Relaxed structures: F-43m TiCoSb(100) on C2/m Al2O3(100)

2 cells of TiCoSb(100) on 2 of Al2O3(100), with [001] along [001]; the film is strained by −0.6% and −3.9% in the plane and +1.3% along its normal. The learned potential PET-MAD placed the film on the substrate, for up to three pairs of terminations. DFT then relaxed up to 6 Å on each side of the interface, with the rest of the substrate held and the rest of the film rigid, and the same atoms of each slab alone.

The interface (32 Al, 16 Co, 48 O, 16 Sb and 16 Ti atoms), relaxed in r2SCAN+rVV10:
128
Lattice="0 5.6097 0 -5.8057 0 0 0 0 60.48" pbc="T T F"
O -4.354 1.139 7.172
O -1.451 1.139 7.172
O -4.355 4.311 7.197
O -1.452 4.311 7.197
Al -2.902 5.534 7.43
Al 0 5.534 7.43
Al -4.354 2.719 8.01
Al -1.451 2.719 8.01
O -5.805 2.703 9.025
O -2.902 2.703 9.025
O -5.805 5.559 9.249
O -2.902 5.559 9.249
Al -4.354 5.522 10.216
Al -1.451 5.522 10.216
Al -5.805 2.798 10.907
Al -2.902 2.798 10.907
O -4.354 3.965 11
O -1.451 3.965 11
O -4.353 1.454 11.105
O -1.451 1.454 11.105
O -2.903 2.636 12.853
O 0 2.636 12.853
O -2.903 0.106 12.981
O 0 0.106 12.981
Al -4.354 1.284 13.023
Al -1.451 1.284 13.023
Al -2.903 4.162 13.791
Al 0 4.162 13.791
O -4.354 4.113 14.773
O -1.451 4.113 14.773
O -4.354 1.406 14.882
O -1.451 1.406 14.882
Al -2.903 1.357 15.863
Al 0 1.357 15.863
Al -4.354 4.235 16.632
Al -1.451 4.235 16.632
O -2.903 5.413 16.673
O 0 5.413 16.673
O -2.903 2.883 16.802
O 0 2.883 16.802
O -4.354 4.061 18.555
O -1.451 4.061 18.555
O -4.354 1.531 18.683
O -1.451 1.531 18.683
Al -2.903 2.709 18.725
Al 0 2.709 18.725
Al -4.354 5.587 19.493
Al -1.451 5.587 19.493
O -2.903 5.538 20.475
O 0 5.538 20.475
O -2.903 2.831 20.584
O 0 2.831 20.584
Al -4.354 2.782 21.565
Al -1.451 2.782 21.565
Al -2.903 0.05 22.333
Al 0 0.05 22.333
O -4.354 1.228 22.375
O -1.451 1.228 22.375
O -4.354 4.308 22.503
O -1.451 4.308 22.503
O -2.898 5.485 24.262
O -0.004 5.486 24.259
O -2.898 2.966 24.383
O -0.004 2.968 24.38
Al -4.353 4.136 24.438
Al -1.451 4.141 24.443
Al -2.889 1.41 25.176
Al -0.013 1.411 25.168
O -4.358 1.367 26.12
O -1.447 1.373 26.17
O -4.354 4.245 26.309
O -1.446 4.245 26.327
Al -5.795 4.184 27.31
Al -2.907 4.237 27.319
Al -4.325 1.428 27.925
Al -1.475 1.434 28.043
O -5.777 2.617 28.128
O -2.915 2.661 28.134
O -5.785 0.141 28.202
O -2.928 0.187 28.164
Co -0.328 0.296 30.139
Sb -1.912 1.756 31.366
Sb -4.596 4.322 31.377
Ti -4.829 1.541 31.558
Ti -1.676 4.534 31.559
Co -3.238 0.229 32.964
Co -0.356 3.036 32.985
Ti -1.789 1.626 34.408
Ti -4.706 4.443 34.404
Sb -4.691 1.634 34.459
Sb -1.804 4.436 34.462
Co -0.344 0.229 35.918
Co -3.247 3.034 35.918
Ti -4.699 1.632 37.397
Sb -1.796 1.633 37.398
Sb -4.699 4.438 37.398
Ti -1.796 4.437 37.397
Co -3.247 0.229 38.876
Co -0.344 3.034 38.876
Sb -4.699 1.633 40.357
Ti -1.796 1.632 40.356
Ti -4.699 4.437 40.356
Sb -1.796 4.438 40.357
Co -0.344 0.229 41.835
Co -3.247 3.034 41.835
Ti -4.699 1.632 43.314
Sb -1.796 1.633 43.315
Sb -4.699 4.438 43.315
Ti -1.796 4.437 43.314
Co -3.247 0.229 44.793
Co -0.344 3.034 44.793
Sb -4.699 1.633 46.273
Ti -1.796 1.632 46.272
Ti -4.699 4.437 46.272
Sb -1.796 4.438 46.273
Co -0.344 0.229 47.751
Co -3.247 3.034 47.751
Sb -1.794 1.636 49.191
Sb -4.702 4.435 49.19
Ti -4.697 1.633 49.263
Ti -1.798 4.437 49.264
Co -3.248 0.229 50.679
Co -0.344 3.036 50.701
Ti -1.948 1.768 52.039
Ti -4.55 4.302 52.034
Sb -4.857 1.472 52.309
Sb -1.645 4.598 52.314
Co -3.248 3.031 53.39

The strained slab of F-43m TiCoSb(100) alone (16 Co, 16 Sb and 16 Ti atoms), relaxed in r2SCAN+rVV10:
48
Lattice="0 5.6097 0 -5.8057 0 0 0 0 38.4" pbc="T T F"
Co -0.329 0.221 7.638
Sb -1.911 1.774 8.711
Sb -4.545 4.286 8.711
Ti -4.813 1.516 8.946
Ti -1.642 4.544 8.944
Co -3.228 0.225 10.33
Co -0.324 3.028 10.351
Sb -4.671 1.628 11.832
Ti -1.768 1.62 11.758
Ti -4.686 4.437 11.758
Sb -1.784 4.429 11.831
Co -0.324 0.223 13.282
Co -3.227 3.028 13.282
Ti -4.679 1.626 14.761
Sb -1.775 1.627 14.762
Sb -4.678 4.432 14.762
Ti -1.776 4.431 14.761
Co -3.227 0.223 16.24
Co -0.324 3.028 16.24
Sb -4.678 1.627 17.72
Ti -1.776 1.626 17.719
Ti -4.679 4.431 17.719
Sb -1.775 4.432 17.72
Co -0.324 0.223 19.198
Co -3.227 3.028 19.198
Ti -4.679 1.626 20.678
Sb -1.775 1.627 20.679
Sb -4.678 4.432 20.679
Ti -1.776 4.431 20.678
Co -3.227 0.223 22.157
Co -0.324 3.028 22.157
Sb -4.678 1.627 23.637
Ti -1.776 1.626 23.636
Ti -4.679 4.431 23.636
Sb -1.775 4.432 23.637
Co -0.324 0.223 25.115
Co -3.227 3.028 25.115
Ti -4.676 1.627 26.627
Sb -1.774 1.63 26.555
Sb -4.682 4.429 26.553
Ti -1.778 4.431 26.628
Co -3.227 0.223 28.042
Co -0.324 3.03 28.064
Ti -1.927 1.762 29.403
Ti -4.529 4.296 29.398
Sb -4.837 1.466 29.672
Sb -1.624 4.592 29.678
Co -3.227 3.025 30.754
